Relaxed structures: Fm-3m ScSb(100) on I41/a BaMoO4(001)

2 cells of ScSb(100) on 1 of BaMoO4(001), with [010] along [100]; the film is strained by −4.8% and −4.8% in the plane and +1.7% along its normal. The learned potential PET-MAD placed the film on the substrate, for up to three pairs of terminations. DFT then relaxed up to 6 Å on each side of the interface, with the rest of the substrate held and the rest of the film rigid, and the same atoms of each slab alone.

The interface (6 Ba, 6 Mo, 24 O, 8 Sb and 8 Sc atoms), relaxed in r2SCAN+rVV10:
52
Lattice="5.5882 0 0 0 5.5882 0 0 0 43.2" pbc="T T F"
O 4.354 2.029 7.087
O 1.219 3.564 7.086
Ba 2.793 5.587 8.023
Mo 5.584 2.792 8.078
O 0.779 1.482 9.016
O 4.805 4.098 9.025
O 3.495 1.492 10.188
O 2.093 4.094 10.188
Ba 5.588 0.001 11.167
Mo 2.795 2.794 11.17
O 1.496 2.102 12.161
O 4.093 3.486 12.161
O 4.093 0.692 13.332
O 1.496 4.896 13.332
Mo 2.794 0 14.324
Ba 0 2.794 14.324
O 2.102 1.299 15.317
O 3.486 4.29 15.317
O 4.896 1.299 16.488
O 0.692 4.29 16.488
Mo 0 0 17.481
Ba 2.794 2.794 17.481
O 1.299 0.692 18.474
O 4.29 4.896 18.474
O 4.29 2.102 19.645
O 1.299 3.486 19.645
Mo 0.001 2.793 20.625
Ba 2.796 5.587 20.685
O 0.699 1.482 21.589
O 4.894 4.104 21.59
O 3.57 1.613 22.957
O 2.029 3.969 22.971
Ba 0.003 5.585 23.723
Mo 2.803 2.787 24.035
O 1.507 1.77 24.81
O 4.117 3.783 24.808
Sb 4.25 1.256 26.882
Sc 1.464 1.5 26.912
Sc 4.163 4.048 26.911
Sb 1.377 4.293 26.874
Sc 4.208 1.371 29.839
Sc 1.425 4.173 29.837
Sb 1.415 1.383 29.939
Sb 4.217 4.16 29.939
Sb 4.213 1.374 32.809
Sb 1.419 4.168 32.809
Sc 1.42 1.373 32.946
Sc 4.214 4.167 32.946
Sc 4.214 1.38 35.664
Sc 1.42 4.174 35.664
Sb 1.421 1.378 36.086
Sb 4.215 4.172 36.086

The strained slab of Fm-3m ScSb(100) alone (8 Sb and 8 Sc atoms), relaxed in r2SCAN+rVV10:
16
Lattice="5.5882 0 0 0 5.5882 0 0 0 23.04" pbc="T T F"
Sb 4.218 1.368 6.884
Sb 1.424 4.162 6.882
Sc 1.424 1.368 7.243
Sc 4.219 4.162 7.243
Sc 4.218 1.368 9.941
Sc 1.424 4.162 9.941
Sb 1.424 1.368 10.123
Sb 4.218 4.162 10.123
Sb 4.218 1.367 12.952
Sb 1.424 4.161 12.952
Sc 1.424 1.366 13.089
Sc 4.218 4.16 13.089
Sc 4.218 1.373 15.807
Sc 1.424 4.167 15.807
Sb 1.425 1.371 16.23
Sb 4.22 4.165 16.23
